Relaxed crystal structures

CuSO4·H2O (P-1), relaxed in r2SCAN+rVV10:
{"group": "P-1", "cell": {"a": 4.986, "b": 5.162, "c": 7.692, "alpha": 110.26, "beta": 110.97, "gamma": 88.44}, "sites": [["Cu", "1e", 0.5, 0.5, 0], ["Cu", "1h", 0.5, 0.5, 0.5], ["S", "2i", 0.8728, 0.1784, 0.2597], ["O", "2i", 0.163, 0.2358, 0.4195], ["O", "2i", 0.8338, 0.9004, 0.1099], ["O", "2i", 0.84, 0.3998, 0.1746], ["O", "2i", 0.6494, 0.1863, 0.3503], ["O", "2i", 0.3695, 0.6813, 0.225], ["H", "2i", 0.4766, 0.8698, 0.2917], ["H", "2i", 0.1658, 0.7148, 0.1767]]}

CuSeO4·H2O (P-1), relaxed in r2SCAN+rVV10:
{"group": "P-1", "cell": {"a": 5.229, "b": 5.27, "c": 7.699, "alpha": 111.16, "beta": 107.95, "gamma": 93.06}, "sites": [["Cu", "1e", 0.5, 0.5, 0], ["Cu", "1h", 0.5, 0.5, 0.5], ["Se", "2i", 0.8585, 0.1849, 0.2415], ["O", "2i", 0.1682, 0.2252, 0.4002], ["O", "2i", 0.774, 0.8877, 0.0536], ["O", "2i", 0.8437, 0.4516, 0.1736], ["O", "2i", 0.6429, 0.1876, 0.3627], ["O", "2i", 0.3765, 0.6664, 0.2307], ["H", "2i", 0.4415, 0.869, 0.2884], ["H", "2i", 0.1768, 0.632, 0.1924]]}

CuCo2O4H (R-3m), relaxed in r2SCAN+rVV10:
{"group": "R-3m", "cell": {"a": 2.83, "c": 29.763}, "sites": [["Cu", "3a", 0, 0, 0], ["Co", "6c", 0, 0, 0.239], ["O", "6c", 0, 0, 0.0616], ["O", "6c", 0, 0, 0.4598], ["H", "3b", 0, 0, 0.5]]}

CuMnO2(OH)2 (Pm), relaxed in r2SCAN+rVV10:
{"group": "Pm", "cell": {"a": 5.006, "b": 2.854, "c": 4.456, "beta": 97.46}, "sites": [["Mn", "1a", 0, 0, 0], ["Cu", "1b", 0.5102, 0.5, 0.5393], ["O", "1a", 0.3603, 0, 0.2547], ["O", "1a", 0.6599, 0, 0.797], ["O", "1b", 0.8902, 0.5, 0.2518], ["O", "1b", 0.1201, 0.5, 0.7831], ["H", "1a", 0.4803, 0, 0.0915], ["H", "1b", 0.9956, 0.5, 0.4655]]}

CuCoO2(OH)2 (Pm), relaxed in r2SCAN+rVV10:
{"group": "Pm", "cell": {"a": 4.743, "b": 2.871, "c": 4.234, "beta": 90.83}, "sites": [["Co", "1a", 0, 0, 0], ["Cu", "1b", 0.4987, 0.5, 0.5266], ["O", "1a", 0.3426, 0, 0.2461], ["O", "1a", 0.6561, 0, 0.7782], ["O", "1b", 0.8601, 0.5, 0.2561], ["O", "1b", 0.1339, 0.5, 0.7571], ["H", "1a", 0.4797, 0, 0.0569], ["H", "1b", 0.9829, 0.5, 0.4624]]}

CuCoO2(OH)2 (Pmc21), relaxed in r2SCAN+rVV10:
{"group": "Pmc2_1", "cell": {"a": 2.862, "b": 4.348, "c": 9.664}, "sites": [["Cu", "2a", 0, 0.7898, 0.857], ["Co", "2b", 0.5, 0.7213, 0.1381], ["O", "2a", 0, 0.4687, 0.1885], ["O", "2a", 0, 0.9624, 0.0633], ["O", "2b", 0.5, 0.0646, 0.8016], ["O", "2b", 0.5, 0.5502, 0.9501], ["H", "2a", 0, 0.1812, 0.1016], ["H", "2b", 0.5, 0.3335, 0.9135]]}

CuGe2O5(OH) (Pmn21), relaxed in r2SCAN+rVV10:
{"group": "Pmn2_1", "cell": {"a": 2.865, "b": 4.325, "c": 13.907}, "sites": [["Cu", "2a", 0, 0.7329, 0], ["Ge", "2a", 0, 0.7282, 0.3248], ["Ge", "2a", 0, 0.7697, 0.6651], ["O", "2a", 0, 0.0109, 0.1115], ["O", "2a", 0, 0.4781, 0.8828], ["O", "2a", 0, 0.4484, 0.2209], ["O", "2a", 0, 0.0474, 0.7724], ["O", "2a", 0, 0.9978, 0.4426], ["O", "2a", 0, 0.5193, 0.552], ["H", "2a", 0, 0.8138, 0.4883]]}

CuMn2O5(OH) (Pmn21), relaxed in r2SCAN+rVV10:
{"group": "Pmn2_1", "cell": {"a": 2.854, "b": 4.287, "c": 13.795}, "sites": [["Cu", "2a", 0, 0.7366, 0], ["Mn", "2a", 0, 0.7342, 0.3255], ["Mn", "2a", 0, 0.7624, 0.6653], ["O", "2a", 0, 0.012, 0.1138], ["O", "2a", 0, 0.4819, 0.8809], ["O", "2a", 0, 0.4627, 0.2209], ["O", "2a", 0, 0.0368, 0.7727], ["O", "2a", 0, 0.9945, 0.4436], ["O", "2a", 0, 0.5198, 0.5516], ["H", "2a", 0, 0.8065, 0.4896]]}

CuMn2O5(OH) (Pmn21), relaxed in r2SCAN:
{"group": "Pmn2_1", "cell": {"a": 2.861, "b": 4.308, "c": 13.823}, "sites": [["Cu", "2a", 0, 0.7358, 0], ["Mn", "2a", 0, 0.7337, 0.3251], ["Mn", "2a", 0, 0.7626, 0.6651], ["O", "2a", 0, 0.0137, 0.1135], ["O", "2a", 0, 0.4799, 0.8808], ["O", "2a", 0, 0.4609, 0.221], ["O", "2a", 0, 0.0388, 0.772], ["O", "2a", 0, 0.9957, 0.4432], ["O", "2a", 0, 0.5196, 0.5517], ["H", "2a", 0, 0.8099, 0.4889]]}
